Relaxed structures from a DFT study of these cases:
- Ge on In's site with added H near the interface of amorphous HfO2 on amorphous In3GaZn2O8
- Ge on In's site near the interface of amorphous HfO2 on amorphous In3GaZn2O8

They can include metastable forms and reference structures, such as a clean host or a free molecule. Learned potentials proposed many of the starting structures, and made any amorphous part.

A periodic cell (Ga10GeHHf40In29O160Zn20, charge +2), relaxed in r2SCAN:
261
Lattice="11 0 0 0 11 0 0 0 26.6804" pbc="T T T"
O 7.889 0.953 -0.001
In 1.696 9.235 0.245
O 4.322 5.739 0.334
O 5.031 0.024 0.524
Ga 0.822 4.075 0.732
O 3.44 8.257 0.738
In 9.609 1.823 0.933
O 10.498 5.392 0.928
Zn 5.033 1.889 1.059
O 0.376 7.783 1.143
O 6.961 5.309 1.418
Zn 6.88 7.391 1.406
O 7.397 9.633 1.471
O 8.828 7.329 1.613
In 9.576 9.384 1.79
In 1.875 0.931 1.924
O 0.566 2.592 1.905
In 4.833 9.5 1.937
O 0.661 10.212 1.895
O 1.905 5.034 2.001
In 3.612 6.505 2.101
Zn 7.178 0.445 2.153
In 8.839 5.245 2.31
O 3.533 2.156 2.387
Zn 5.875 4.111 2.41
Ga 0.681 6.433 2.408
O 9.188 0.403 2.494
O 6.361 2.268 2.544
O 9.088 3.18 2.706
O 5.351 7.607 2.763
O 3.098 10.406 2.949
Zn 2.979 3.784 3.263
O 2.065 7.312 3.321
O 4.554 5.001 3.458
O 5.778 10.71 3.5
O 10.463 5.87 3.683
In 1.488 9.237 3.661
Zn 4.254 0.882 3.769
In 10.944 3.358 3.897
O 10.229 9.068 3.914
Zn 7.723 2.395 3.966
O 7.818 5.597 4.216
O 0.629 1.259 4.263
In 9.9 0.11 4.508
In 5.747 6.543 4.602
In 9.21 7.342 4.667
O 1.803 3.85 4.787
O 7.257 8.051 4.941
O 7.975 0.674 5.004
In 6.63 9.93 5.25
O 3.493 1.391 5.435
O 9.593 3.503 5.487
O 3.802 6.835 5.638
O 6.92 3.054 5.694
Ga 7.942 4.624 5.813
O 1.804 9.239 5.754
In 1.523 1.171 6.163
In 2.567 5.196 6.165
O 4.71 9.72 6.236
Ga 3.369 8.45 6.332
O 6.228 5.489 6.353
O 10.643 0.004 6.532
O 9.832 7.883 6.598
Ga 4.238 0.425 6.809
Zn 5.378 3.579 6.842
In 7.534 1.412 6.984
Zn 0.26 9.123 6.951
O 0.809 5.34 7.235
O 7.3 10.341 7.228
In 10.414 3.773 7.401
O 8.761 5.245 7.409
O 5.482 1.575 7.48
O 3.765 4.274 7.572
O 2.709 0.304 7.815
O 0.813 2.217 7.898
Ga 9.096 6.966 7.965
O 9.01 2.31 8.106
Zn 6.311 6.067 8.145
O 3.067 8.104 8.171
In 10.322 0.569 8.544
O 7.482 7.481 8.826
O 6.314 4.183 8.873
O 0.492 9.666 8.877
Zn 0.745 5.56 9.101
In 6.947 9.62 9.089
Zn 2.066 2.002 9.381
O 10.402 7.039 9.355
In 2.608 9.944 9.427
Zn 5.361 1.191 9.454
In 4.354 4.339 9.647
Ge 3.283 7.129 9.629
O 8.983 10.091 9.642
O 7.226 1.278 9.727
O 4.956 6.556 9.707
In 8.023 3.417 9.755
O 10.159 4.369 9.761
O 4.809 10.286 9.754
O 3.956 2.356 9.904
O 2.485 5.555 9.929
Ga 10.301 8.847 10.158
O 10.43 1.222 10.494
O 2.266 8.114 10.638
O 2.289 0.478 10.761
Ga 9.687 5.973 10.905
O 1.69 3.082 11.121
In 6.893 7.137 11.147
In 8.494 0.639 11.23
O 7.926 5.313 11.155
O 6.673 9.191 11.158
O 9.075 7.743 11.324
O 8.564 2.783 11.732
In 10.673 3.063 11.658
Ga 5.208 10.183 11.716
Zn 0.72 0.331 11.82
O 0.033 9.48 11.834
O 4.118 4.217 11.931
In 3.572 1.931 11.965
In 2.102 4.866 12.135
O 10.922 5.33 12.138
O 5.481 0.954 12.251
O 3.606 9.308 12.374
H 4.016 8.425 12.493
O 5.368 6.928 12.595
In 1.543 8.339 12.797
Zn 8.085 4.25 12.954
O 8.308 10.742 13.042
O 10.882 1.474 13.119
In 9.249 8.822 13.139
Ga 5.016 5.233 13.206
O 2.334 6.494 13.416
O 2.689 1.009 13.589
O 6.379 4.132 13.714
O 5.53 9.905 13.78
O 1.231 3.893 13.884
O 10.799 7.585 13.859
O 7.837 7.613 13.989
Zn 6.014 8.04 14.134
Hf 6.471 0.534 14.316
Zn 3.51 10.33 14.343
O 9.32 4.622 14.366
Hf 0.113 5.659 14.401
Zn 9.832 0.713 14.68
Hf 1.241 2.009 14.712
O 2.278 8.746 14.777
O 4.345 5.33 14.947
O 5.196 1.974 15.08
O 0.542 10.949 15.347
O 8.161 0.389 15.431
Hf 3.159 6.99 15.453
O 10.47 2.425 15.64
Zn 8.357 6.742 15.583
Hf 5.839 3.933 15.732
O 4.918 8.027 15.706
O 1.55 5.844 15.945
O 2.488 2.432 16.232
O 10.064 5.987 16.235
O 5.925 10.871 16.244
O 7.526 2.803 16.273
O 6.974 5.485 16.339
O 3.172 10.757 16.268
Hf 9.298 3.882 16.399
Hf 1.418 9.753 16.665
Hf 4.369 1.265 16.867
O 7.664 7.995 17.015
Hf 5.834 8.996 17.241
Hf 7.81 0.939 17.346
O 4.728 3.446 17.326
O 2.547 7.84 17.344
O 10.838 8.322 17.368
O 0.128 4.119 17.604
Hf 0.661 6.45 17.715
O 9.505 10.711 17.665
Hf 2.005 3.35 17.927
O 9.244 2.108 18.246
O 8.627 4.667 18.174
O 5.971 1.327 18.345
Hf 7.088 6.048 18.329
Hf 9.068 8.835 18.326
O 5.336 7.435 18.437
O 4.504 9.949 18.546
O 7.251 10.06 18.546
O 1.328 10.7 18.46
O 3.382 1.937 18.68
O 2.192 5.192 18.755
O 0.905 2.151 19.131
Hf 10.504 0.581 19.235
Hf 5.254 3.047 19.45
Hf 10.032 3.696 19.436
O 5.994 4.864 19.351
Hf 3.611 8.173 19.384
O 10.673 5.885 19.509
O 8.356 7.211 19.47
O 1.477 7.725 19.743
O 10.028 9.502 19.992
Hf 2.52 0.69 20.081
Hf 5.921 10.746 20.066
O 6.824 2.466 20.526
O 4.519 1.062 20.739
O 9.825 1.952 20.703
O 8.694 4.527 20.72
Hf 1.521 5.789 20.665
O 3.623 6.615 20.675
O 2.724 9.714 20.735
O 5.106 9.076 20.932
O 0.653 0.195 21.002
O 0.473 4.006 21.043
O 4.281 3.715 21.14
Hf 9.284 6.367 21.139
Hf 0.707 9.087 21.197
O 7.353 10.707 21.411
O 2.3 1.942 21.712
O 0.091 6.987 21.893
Hf 7.493 3.502 22.013
Hf 0.319 2.152 22.074
O 8.016 7.624 22.091
Hf 4.393 5.505 22.22
O 6.402 5.214 22.394
O 2.256 5.641 22.55
Hf 3.904 9.142 22.592
Hf 4.144 2.164 22.65
Hf 8.199 9.536 22.671
O 1.956 8.567 22.826
O 10.211 9.415 22.796
O 4.186 0.041 23.12
O 8.844 5.367 23.088
O 6.185 2.372 23.269
O 8.89 2.611 23.289
O 4.798 7.377 23.291
O 4.027 4.061 23.626
O 0.597 0.672 23.723
O 0.434 3.254 23.813
Hf 7.245 6.592 23.802
Hf 1.335 6.872 23.828
O 7.265 8.648 24.273
O 8.6 10.918 24.279
Hf 9.72 4.199 24.539
O 3.205 1.844 24.565
Hf 7.507 1.709 24.685
Hf 10.499 10.255 24.688
O 6.12 0.186 24.933
O 10.916 5.908 24.913
O 3.72 9.201 24.867
O 5.743 5.795 25.003
O 2.782 6.302 25.062
O 0.562 8.496 25.241
Hf 4.112 0.12 25.254
Hf 1.166 1.901 25.257
O 8.055 3.496 25.518
O 8.383 6.268 25.509
Hf 3.852 4.313 25.594
Hf 4.465 7.377 25.581
Hf 7.271 9.874 26.063
O 10.825 0.577 26.201
O 10.6 3.13 26.198
O 9.279 9.143 26.228
O 5.3 3.156 26.348
O 2.171 3.497 26.299
Zn 6.764 4.693 26.287
Hf 10.015 7.109 26.352
O 2.36 0.294 26.501
O 6.004 8.301 26.564

A periodic cell (Ga10GeHHf40In29O160Zn20), relaxed in r2SCAN:
261
Lattice="11 0 0 0 11 0 0 0 26.6804" pbc="T T T"
O 4.332 5.725 0.32
In 1.711 9.241 0.253
O 5.051 10.989 0.513
Ga 0.827 4.065 0.736
O 3.454 8.244 0.725
In 9.613 1.817 0.941
O 10.5 5.38 0.91
Zn 5.03 1.856 1.064
O 0.387 7.774 1.125
O 6.985 5.281 1.415
Zn 6.891 7.373 1.41
O 7.405 9.625 1.47
O 8.839 7.318 1.597
In 9.597 9.37 1.785
O 0.555 2.602 1.908
O 0.682 10.198 1.899
In 1.854 0.941 1.99
O 1.923 5.021 1.993
In 4.844 9.481 1.95
In 3.639 6.481 2.098
Zn 7.192 0.399 2.226
In 8.862 5.233 2.32
O 3.544 2.143 2.407
Zn 5.897 4.086 2.413
Ga 0.711 6.432 2.393
O 9.209 0.389 2.472
O 6.385 2.24 2.509
O 9.108 3.171 2.769
O 5.37 7.582 2.755
O 3.111 10.392 2.935
Zn 3.001 3.776 3.301
O 2.096 7.31 3.287
O 4.581 4.984 3.446
O 5.778 10.677 3.533
O 10.498 5.871 3.662
In 1.521 9.221 3.689
Zn 4.249 0.845 3.8
O 10.249 9.065 3.885
Zn 7.711 2.374 3.959
In 10.959 3.394 3.971
O 0.675 1.276 4.231
O 7.873 5.592 4.22
In 9.937 0.117 4.492
In 5.76 6.528 4.636
In 9.22 7.344 4.65
O 1.838 3.863 4.823
O 7.26 8.05 4.897
O 7.994 0.643 4.96
In 6.626 9.909 5.316
O 3.497 1.343 5.455
O 7.033 3.036 5.677
O 9.767 3.652 5.651
O 3.83 6.837 5.658
Ga 8.054 4.61 5.829
O 1.835 9.201 5.752
In 1.529 1.267 6.192
In 2.596 5.206 6.235
O 6.273 5.425 6.326
O 4.715 9.673 6.316
O 10.665 0.08 6.489
O 9.871 7.939 6.528
Ga 3.357 8.405 6.464
Zn 5.46 3.526 6.845
Ga 4.218 0.383 6.862
Zn 0.271 9.202 6.91
In 7.605 1.388 6.974
O 7.413 10.316 7.225
O 5.536 1.506 7.43
O 8.744 5.347 7.432
O 0.961 5.527 7.427
O 3.788 4.145 7.513
In 10.519 3.986 7.671
O 2.686 0.293 7.85
O 0.841 2.292 7.913
Ga 9.109 7.095 7.928
O 9.047 2.304 8.099
Zn 6.529 5.949 8.128
O 2.923 7.98 8.26
In 10.342 0.595 8.552
O 6.351 3.989 8.78
O 7.516 7.57 8.767
O 0.485 9.75 8.786
Zn 1.311 6.705 8.937
In 7.048 9.709 9.148
O 10.371 7.037 9.278
Zn 5.385 1.227 9.437
Zn 2.099 1.967 9.372
In 2.557 9.836 9.479
In 4.35 4.367 9.562
O 7.255 1.082 9.728
O 5.3 6.328 9.659
O 9.092 10.053 9.732
O 4.796 10.334 9.723
In 8.018 3.327 9.777
O 10.009 4.27 9.784
O 3.979 2.381 9.892
Ge 3.829 7.355 10.049
O 2.754 5.804 10.07
Ga 10.497 8.825 10.272
O 10.478 1.256 10.5
O 1.304 8.138 10.666
O 2.286 0.456 10.75
Ga 9.741 5.937 10.787
O 1.698 3.096 11.109
In 6.938 7.098 11.071
O 7.954 5.286 11.155
O 6.616 9.144 11.167
In 8.601 0.585 11.269
O 9.131 7.695 11.334
In 10.661 3.096 11.61
Ga 5.13 10.17 11.648
O 8.523 2.715 11.758
Zn 0.765 0.397 11.888
In 3.549 1.981 11.953
O 4.09 4.161 11.985
In 2.098 4.958 12.008
O 10.91 5.303 12.113
O 10.789 9.727 12.099
O 5.404 0.93 12.264
O 3.425 9.336 12.257
H 3.821 8.456 12.404
O 5.38 6.861 12.55
In 1.343 8.358 12.79
Zn 8.087 4.25 12.914
O 8.103 10.74 13.046
O 10.82 1.552 13.142
In 9.133 8.823 13.128
Ga 5.016 5.187 13.194
O 2.27 6.523 13.421
O 2.61 1.024 13.559
O 6.398 4.12 13.738
O 5.369 9.872 13.745
O 1.26 3.926 13.867
O 10.691 7.549 13.898
O 7.752 7.678 14.064
Zn 5.904 8.016 14.063
Hf 6.411 0.473 14.243
Zn 3.404 10.335 14.28
O 9.292 4.631 14.367
Hf 0.098 5.643 14.366
Zn 9.806 0.753 14.688
Hf 1.212 2.082 14.676
O 2.201 8.756 14.773
O 4.337 5.329 14.943
O 5.196 1.967 15.078
O 8.121 0.434 15.412
Hf 3.113 6.974 15.399
O 0.497 10.975 15.368
Zn 8.357 6.74 15.568
O 10.46 2.46 15.665
Hf 5.828 3.929 15.723
O 4.872 8.003 15.7
O 1.532 5.827 15.947
O 2.474 2.429 16.222
O 10.049 5.978 16.247
O 5.897 10.832 16.218
O 7.508 2.824 16.324
O 6.976 5.475 16.346
O 3.143 10.754 16.251
Hf 9.276 3.904 16.396
Hf 1.386 9.763 16.627
Hf 4.35 1.252 16.834
O 7.641 7.973 17.034
Hf 5.81 8.974 17.207
Hf 7.787 0.941 17.322
O 4.703 3.441 17.325
O 2.52 7.819 17.346
O 10.812 8.315 17.37
O 0.116 4.12 17.62
Hf 0.644 6.447 17.699
O 9.483 10.701 17.657
Hf 1.996 3.342 17.914
O 8.619 4.663 18.197
O 5.946 1.31 18.326
O 9.231 2.087 18.261
Hf 7.076 6.041 18.323
Hf 9.045 8.828 18.322
O 5.313 7.417 18.43
O 4.484 9.924 18.537
O 7.23 10.049 18.536
O 1.309 10.689 18.461
O 3.365 1.924 18.67
O 2.185 5.18 18.761
O 0.892 2.143 19.128
Hf 10.49 0.569 19.224
O 5.981 4.851 19.347
Hf 3.581 8.154 19.338
Hf 5.238 3.033 19.425
Hf 10.026 3.681 19.431
O 10.665 5.876 19.518
O 8.345 7.201 19.476
O 1.455 7.715 19.745
O 10.009 9.495 19.995
Hf 5.912 10.728 20.046
Hf 2.507 0.674 20.061
O 6.812 2.456 20.511
O 4.51 1.049 20.726
O 9.819 1.937 20.71
O 8.697 4.51 20.733
Hf 1.51 5.778 20.657
O 3.61 6.616 20.669
O 2.72 9.698 20.722
O 5.111 9.071 20.932
O 0.646 0.183 20.999
O 0.469 3.993 21.047
O 4.272 3.704 21.128
Hf 9.28 6.355 21.133
Hf 0.699 9.078 21.188
O 7.345 10.699 21.4
O 2.296 1.926 21.703
O 0.083 6.978 21.9
Hf 7.479 3.487 21.999
Hf 0.317 2.14 22.068
O 8.014 7.618 22.089
Hf 4.387 5.496 22.199
O 6.398 5.206 22.382
O 2.253 5.633 22.544
Hf 4.138 2.15 22.634
Hf 3.904 9.131 22.571
Hf 8.195 9.532 22.66
O 1.953 8.56 22.818
O 10.208 9.405 22.794
O 4.179 0.028 23.112
O 8.839 5.364 23.091
O 6.178 2.36 23.261
O 8.883 2.605 23.282
O 4.796 7.366 23.283
O 4.026 4.052 23.613
O 0.599 0.661 23.725
O 0.429 3.239 23.812
Hf 7.243 6.588 23.797
Hf 1.336 6.867 23.821
O 7.26 8.649 24.264
O 8.601 10.914 24.264
Hf 9.719 4.189 24.532
O 3.204 1.836 24.554
Hf 7.509 1.7 24.679
Hf 10.497 10.242 24.686
O 6.119 0.181 24.923
O 10.915 5.9 24.902
O 3.725 9.192 24.861
O 5.744 5.78 24.993
O 2.785 6.294 25.056
Hf 4.111 0.111 25.249
O 0.569 8.494 25.239
Hf 1.167 1.883 25.264
O 8.048 3.495 25.506
O 8.38 6.272 25.503
Hf 3.853 4.3 25.582
Hf 4.469 7.369 25.578
Hf 7.266 9.875 26.067
O 10.831 0.558 26.202
O 10.594 3.114 26.194
O 9.276 9.136 26.219
O 5.288 3.134 26.349
O 2.164 3.498 26.282
Zn 6.756 4.682 26.286
Hf 10.017 7.1 26.346
O 2.372 0.303 26.508
O 6.022 8.277 26.556
O 7.905 0.948 26.655

A periodic cell (Ga10GeHHf40In29O160Zn20, charge +1, net moment 1 μB), relaxed in r2SCAN:
261
Lattice="11 0 0 0 11 0 0 0 26.6804" pbc="T T T"
In 1.721 9.254 0.242
O 4.343 5.739 0.323
O 5.042 0.016 0.506
Ga 0.844 4.08 0.738
O 3.469 8.263 0.722
In 9.628 1.839 0.939
O 10.515 5.394 0.903
Zn 5.025 1.883 1.07
O 0.407 7.787 1.122
O 7 5.311 1.411
Zn 6.904 7.4 1.41
O 7.406 9.642 1.454
O 8.855 7.338 1.59
In 9.601 9.395 1.77
O 0.57 2.616 1.905
O 0.688 10.229 1.873
In 1.877 0.967 1.979
O 1.944 5.042 1.991
In 4.849 9.514 1.952
In 3.657 6.508 2.107
Zn 7.202 0.436 2.179
In 8.877 5.248 2.316
O 3.559 2.174 2.43
Zn 5.903 4.12 2.407
Ga 0.732 6.447 2.394
O 9.218 0.408 2.451
O 6.416 2.282 2.466
O 9.137 3.195 2.78
O 5.387 7.616 2.755
O 3.118 10.419 2.948
Zn 3.021 3.81 3.328
O 2.11 7.336 3.303
O 4.604 5.018 3.458
O 5.789 10.731 3.504
O 10.514 5.886 3.655
In 1.502 9.249 3.651
Zn 4.246 0.87 3.828
Zn 7.709 2.415 3.932
O 10.258 9.098 3.875
In 10.99 3.428 3.983
O 0.7 1.313 4.249
O 7.892 5.608 4.231
In 9.958 0.155 4.47
In 5.801 6.544 4.63
In 9.239 7.37 4.623
O 1.859 3.95 4.849
O 8.017 0.693 4.929
O 7.286 8.073 4.912
In 6.672 9.954 5.26
O 3.522 1.406 5.495
O 7.058 3.082 5.672
O 9.831 3.706 5.689
O 3.868 6.898 5.66
O 1.841 9.302 5.732
Ga 8.108 4.63 5.838
In 1.545 1.223 6.206
In 2.607 5.279 6.261
Ga 3.404 8.531 6.292
O 4.765 9.772 6.278
O 6.296 5.458 6.354
O 10.663 0.074 6.501
O 9.945 7.881 6.515
Zn 5.479 3.6 6.85
Ga 4.279 0.467 6.896
In 7.652 1.427 6.93
Zn 0.272 9.206 6.905
O 7.453 10.359 7.186
O 5.587 1.614 7.462
O 8.758 5.309 7.488
O 3.841 4.287 7.577
In 10.579 3.982 7.709
O 1.102 5.517 7.657
O 2.753 0.3 7.9
O 0.865 2.259 7.942
Ga 9.172 7.055 7.912
O 9.066 2.32 8.116
Zn 6.564 5.99 8.146
O 3.085 8.063 8.182
H 3.915 7.632 8.469
In 10.35 0.58 8.558
O 7.567 7.568 8.752
O 0.561 9.716 8.798
O 6.332 4.163 8.932
Zn 1.407 6.692 9.148
In 7.065 9.73 9.087
O 10.379 6.994 9.294
Zn 2.148 1.9 9.367
Zn 5.437 1.278 9.456
In 2.648 9.799 9.498
In 4.332 4.412 9.607
O 4.94 10.35 9.629
O 9.111 10.021 9.716
O 7.3 1.113 9.753
In 8.027 3.312 9.782
O 10.048 4.221 9.825
O 5.246 6.701 9.79
O 3.994 2.397 9.904
Ga 10.518 8.801 10.248
O 10.495 1.176 10.528
O 2.902 5.894 10.49
O 1.283 8.036 10.651
O 2.365 0.369 10.817
Ga 9.814 5.879 10.8
In 7.15 7.13 10.962
O 1.693 3.001 11.14
Ge 4.098 7.101 11.083
O 8 5.273 11.19
O 6.72 9.12 11.168
In 8.599 0.535 11.295
O 9.224 7.66 11.358
O 3.683 8.767 11.381
In 10.644 3.015 11.614
Ga 5.176 10.078 11.558
O 8.516 2.677 11.775
Zn 0.791 0.341 11.918
In 3.567 1.874 11.958
O 4.087 4.02 12.073
O 10.82 9.664 12.101
O 5.436 0.859 12.229
In 2.066 4.752 12.204
O 10.916 5.24 12.174
O 5.22 6.71 12.459
In 1.308 8.239 12.767
Zn 8.088 4.205 12.921
In 9.131 8.775 13.146
O 8.099 10.676 13.095
O 10.783 1.482 13.156
Ga 4.976 5.026 13.287
O 2.361 6.478 13.385
O 2.573 0.957 13.572
O 5.124 9.795 13.559
O 6.43 4.11 13.811
O 10.665 7.499 13.925
O 7.656 7.572 13.944
O 1.192 3.847 13.969
Zn 5.842 8.041 13.995
Hf 6.308 0.394 14.229
O 9.247 4.581 14.41
Hf 0.028 5.586 14.411
Zn 3.341 10.334 14.37
O 2.229 8.738 14.641
Zn 9.702 0.683 14.676
Hf 1.13 1.958 14.736
O 4.303 5.273 14.989
O 5.204 1.929 15.081
O 7.994 0.447 15.433
Hf 3.093 6.961 15.381
O 0.415 10.899 15.362
Zn 8.274 6.7 15.531
O 10.381 2.372 15.691
O 4.875 7.937 15.651
Hf 5.822 3.891 15.797
O 1.494 5.827 15.919
O 5.703 10.677 16.071
O 2.442 2.375 16.223
O 9.998 5.961 16.256
O 3.03 10.733 16.288
O 7.481 2.824 16.398
Hf 9.263 3.874 16.435
O 6.936 5.462 16.372
Hf 1.305 9.721 16.687
Hf 4.292 1.197 16.829
O 7.638 7.956 16.996
Hf 5.792 8.918 17.188
O 4.629 3.407 17.335
O 2.462 7.841 17.275
Hf 7.796 0.958 17.359
O 10.769 8.289 17.378
O 0.117 4.097 17.6
Hf 0.624 6.423 17.695
O 9.473 10.698 17.666
Hf 2.005 3.323 17.914
O 8.618 4.657 18.212
O 5.918 1.263 18.266
O 9.227 2.088 18.278
Hf 7.069 6.017 18.344
Hf 9.013 8.818 18.327
O 5.286 7.377 18.407
O 4.472 9.895 18.501
O 7.196 10.033 18.478
O 1.261 10.664 18.473
O 3.345 1.869 18.659
O 2.173 5.176 18.735
O 0.886 2.133 19.129
Hf 10.47 0.563 19.248
O 5.969 4.803 19.325
Hf 5.221 2.989 19.432
Hf 10.041 3.683 19.449
Hf 3.586 8.146 19.368
O 10.663 5.867 19.512
O 8.328 7.199 19.476
O 1.47 7.709 19.725
O 9.993 9.484 19.994
Hf 5.881 10.69 20.02
Hf 2.487 0.668 20.083
O 6.821 2.42 20.471
O 4.509 1.034 20.706
O 9.813 1.945 20.722
O 8.695 4.509 20.73
Hf 1.518 5.774 20.655
O 3.614 6.581 20.657
O 2.705 9.7 20.719
O 5.07 9.032 20.891
O 0.627 0.177 21.008
O 0.478 3.992 21.042
O 4.282 3.686 21.126
Hf 9.28 6.354 21.144
Hf 0.689 9.068 21.187
O 7.329 10.65 21.349
O 2.293 1.922 21.703
O 0.093 6.98 21.879
Hf 7.475 3.462 21.974
Hf 0.313 2.14 22.087
O 8.011 7.619 22.077
Hf 4.397 5.49 22.212
O 6.411 5.191 22.374
O 2.256 5.633 22.54
Hf 4.142 2.144 22.642
Hf 3.896 9.126 22.584
Hf 8.201 9.533 22.648
O 1.954 8.56 22.811
O 10.213 9.399 22.786
O 4.191 0.024 23.098
O 8.862 5.385 23.08
O 6.181 2.347 23.237
O 8.883 2.617 23.27
O 4.798 7.365 23.265
O 4.032 4.047 23.613
O 0.602 0.67 23.717
O 0.432 3.249 23.808
Hf 7.255 6.588 23.796
Hf 1.346 6.865 23.828
O 7.271 8.65 24.249
O 8.607 10.924 24.241
O 3.208 1.83 24.542
Hf 9.721 4.203 24.532
Hf 7.513 1.706 24.678
Hf 10.5 10.248 24.681
O 3.729 9.194 24.85
O 6.125 0.185 24.914
O 10.927 5.905 24.901
O 5.749 5.786 24.984
O 2.797 6.299 25.051
Hf 4.118 0.116 25.25
O 0.578 8.5 25.23
Hf 1.171 1.891 25.265
O 8.048 3.506 25.493
O 8.396 6.272 25.492
Hf 3.863 4.312 25.586
Hf 4.48 7.378 25.586
Hf 7.279 9.88 26.053
O 10.831 0.568 26.186
O 10.603 3.129 26.189
O 9.285 9.144 26.203
O 5.297 3.141 26.333
O 2.176 3.502 26.278
Zn 6.764 4.692 26.289
Hf 10.03 7.109 26.348
O 2.376 0.317 26.496
O 6.04 8.284 26.535
O 7.919 0.956 26.639
